Relaxed structures from a DFT study of the etch step CH3Cl(g) → CH3 (on 2 Cu) + Cl (on 2 Cu) (CH3Cl breaking its C-Cl bond) on bare Cu(110)

They can include metastable forms and reference structures, such as a clean host or a free molecule. Learned potentials proposed many of the starting structures, and made any amorphous part.

A slab (Cu72), relaxed in r2SCAN+rVV10 with the first 24 atoms held:
72
Lattice="10.07 0 0 0 10.6809 0 0 0 22.5" pbc="T T F"
Cu 1.259 1.78 6
Cu 3.776 1.78 6
Cu 6.294 1.78 6
Cu 8.811 1.78 6
Cu 1.259 5.34 6
Cu 3.776 5.34 6
Cu 6.294 5.34 6
Cu 8.811 5.34 6
Cu 1.259 8.901 6
Cu 3.776 8.901 6
Cu 6.294 8.901 6
Cu 8.811 8.901 6
Cu 0 0 7.259
Cu 2.518 0 7.259
Cu 5.035 0 7.259
Cu 7.552 0 7.259
Cu 0 3.56 7.259
Cu 2.518 3.56 7.259
Cu 5.035 3.56 7.259
Cu 7.552 3.56 7.259
Cu 0 7.121 7.259
Cu 2.518 7.121 7.259
Cu 5.035 7.121 7.259
Cu 7.552 7.121 7.259
Cu 1.259 1.781 8.522
Cu 3.776 1.78 8.522
Cu 6.293 1.78 8.522
Cu 8.812 1.781 8.522
Cu 1.26 5.341 8.522
Cu 3.775 5.34 8.523
Cu 6.293 5.341 8.522
Cu 8.811 5.34 8.521
Cu 1.259 8.901 8.522
Cu 3.775 8.902 8.522
Cu 6.293 8.901 8.522
Cu 8.81 8.9 8.521
Cu 0 -0.001 9.766
Cu 2.517 0 9.766
Cu 5.033 0 9.766
Cu 7.552 0 9.766
Cu 2.517 3.56 9.766
Cu 5.035 3.559 9.766
Cu 7.553 3.56 9.765
Cu 10.069 3.561 9.765
Cu 0 7.12 9.766
Cu 2.517 7.12 9.767
Cu 5.034 7.121 9.766
Cu 7.551 7.12 9.766
Cu 1.258 1.78 11.081
Cu 3.777 1.78 11.082
Cu 6.294 1.779 11.084
Cu 8.811 1.78 11.082
Cu 1.258 5.34 11.082
Cu 3.776 5.34 11.083
Cu 6.295 5.341 11.082
Cu 8.812 5.341 11.081
Cu 1.26 8.9 11.083
Cu 3.776 8.901 11.082
Cu 6.293 8.901 11.08
Cu 8.812 8.899 11.082
Cu 0 0 12.218
Cu 2.518 0.001 12.219
Cu 0 3.561 12.216
Cu 2.516 3.559 12.217
Cu 5.036 3.561 12.219
Cu 7.553 3.56 12.215
Cu 0.002 7.12 12.218
Cu 2.519 7.119 12.219
Cu 5.036 7.121 12.215
Cu 7.553 7.121 12.218
Cu 5.035 10.679 12.217
Cu 7.553 10.679 12.217

A slab (CClCu72H3), relaxed in r2SCAN+rVV10 with the first 24 atoms held:
77
Lattice="10.07 0 0 0 10.6809 0 0 0 22.5" pbc="T T F"
Cu 1.259 1.78 6
Cu 3.776 1.78 6
Cu 6.294 1.78 6
Cu 8.811 1.78 6
Cu 1.259 5.34 6
Cu 3.776 5.34 6
Cu 6.294 5.34 6
Cu 8.811 5.34 6
Cu 1.259 8.901 6
Cu 3.776 8.901 6
Cu 6.294 8.901 6
Cu 8.811 8.901 6
Cu 0 0 7.259
Cu 2.518 0 7.259
Cu 5.035 0 7.259
Cu 7.552 0 7.259
Cu 0 3.56 7.259
Cu 2.518 3.56 7.259
Cu 5.035 3.56 7.259
Cu 7.552 3.56 7.259
Cu 0 7.121 7.259
Cu 2.518 7.121 7.259
Cu 5.035 7.121 7.259
Cu 7.552 7.121 7.259
Cu 1.258 1.777 8.518
Cu 3.776 1.78 8.524
Cu 6.294 1.78 8.524
Cu 8.813 1.777 8.519
Cu 1.26 5.34 8.52
Cu 3.777 5.34 8.52
Cu 6.293 5.34 8.521
Cu 8.81 5.34 8.52
Cu 1.258 8.904 8.517
Cu 3.777 8.902 8.523
Cu 6.294 8.901 8.523
Cu 8.813 8.903 8.517
Cu 0.001 0 9.804
Cu 2.517 0 9.766
Cu 5.035 0.001 9.767
Cu 7.553 0 9.764
Cu 0 3.561 9.758
Cu 2.518 3.561 9.762
Cu 5.035 3.561 9.767
Cu 7.553 3.561 9.762
Cu 0.001 7.119 9.76
Cu 2.52 7.119 9.762
Cu 5.035 7.119 9.765
Cu 7.551 7.119 9.762
Cu 1.26 1.781 11.076
Cu 3.779 1.787 11.085
Cu 6.292 1.787 11.086
Cu 8.811 1.781 11.08
Cu 1.262 5.343 11.077
Cu 3.777 5.341 11.082
Cu 6.293 5.34 11.082
Cu 8.809 5.343 11.077
Cu 1.262 8.897 11.07
Cu 3.78 8.895 11.081
Cu 6.291 8.895 11.08
Cu 8.81 8.897 11.07
Cu 5.035 -0.001 12.22
Cu 0.001 3.571 12.203
Cu 2.515 3.563 12.216
Cu 5.036 3.565 12.224
Cu 7.556 3.562 12.215
Cu 0.001 7.119 12.209
Cu 2.517 7.121 12.217
Cu 5.035 7.117 12.221
Cu 7.554 7.121 12.216
Cu 2.538 10.679 12.202
Cu 7.532 10.68 12.2
Cu 10.068 10.673 12.27
H 0.775 2.189 14.644
Cl 0.093 10.611 14.64
H 9.071 2.018 14.819
C 10.041 1.654 15.145
H 0.075 1.678 16.225

A slab (CClCu72H3), relaxed in r2SCAN+rVV10 with the first 24 atoms held:
77
Lattice="10.07 0 0 0 10.6809 0 0 0 22.5" pbc="T T F"
Cu 1.259 1.78 6
Cu 3.776 1.78 6
Cu 6.294 1.78 6
Cu 8.811 1.78 6
Cu 1.259 5.34 6
Cu 3.776 5.34 6
Cu 6.294 5.34 6
Cu 8.811 5.34 6
Cu 1.259 8.901 6
Cu 3.776 8.901 6
Cu 6.294 8.901 6
Cu 8.811 8.901 6
Cu 0 0 7.259
Cu 2.518 0 7.259
Cu 5.035 0 7.259
Cu 7.552 0 7.259
Cu 0 3.56 7.259
Cu 2.518 3.56 7.259
Cu 5.035 3.56 7.259
Cu 7.552 3.56 7.259
Cu 0 7.121 7.259
Cu 2.518 7.121 7.259
Cu 5.035 7.121 7.259
Cu 7.552 7.121 7.259
Cu 1.261 1.779 8.522
Cu 3.777 1.779 8.522
Cu 6.296 1.777 8.516
Cu 8.812 1.777 8.517
Cu 1.261 5.342 8.521
Cu 3.777 5.342 8.521
Cu 6.294 5.341 8.52
Cu 8.814 5.341 8.52
Cu 1.26 8.9 8.524
Cu 3.777 8.9 8.524
Cu 6.296 8.903 8.518
Cu 8.811 8.904 8.519
Cu 7.556 -0.001 9.803
Cu 0.005 3.562 9.761
Cu 2.522 3.563 9.764
Cu 5.037 3.562 9.761
Cu 7.556 3.562 9.759
Cu 0.003 7.121 9.763
Cu 2.521 7.121 9.767
Cu 5.037 7.12 9.763
Cu 7.556 7.12 9.759
Cu 0.003 10.68 9.763
Cu 2.52 10.679 9.765
Cu 5.039 10.679 9.765
Cu 1.268 1.787 11.078
Cu 3.779 1.785 11.078
Cu 6.297 1.783 11.066
Cu 8.819 1.783 11.068
Cu 1.265 5.339 11.082
Cu 3.781 5.34 11.082
Cu 6.297 5.338 11.078
Cu 8.819 5.337 11.077
Cu 1.266 8.895 11.086
Cu 3.78 8.895 11.085
Cu 6.299 8.9 11.076
Cu 8.817 8.901 11.081
Cu 0.026 0.004 12.2
Cu 2.522 0.003 12.219
Cu 5.02 0.003 12.202
Cu 0.005 3.558 12.215
Cu 2.524 3.562 12.22
Cu 5.042 3.558 12.215
Cu 7.558 3.56 12.208
Cu 0.005 7.117 12.214
Cu 2.523 7.116 12.224
Cu 5.044 7.119 12.216
Cu 7.558 7.111 12.204
Cu 7.561 0.009 12.268
Cl 7.411 0.076 14.635
H 6.928 8.445 14.621
H 8.667 8.773 14.912
C 7.648 9.053 15.167
H 7.472 9.027 16.239
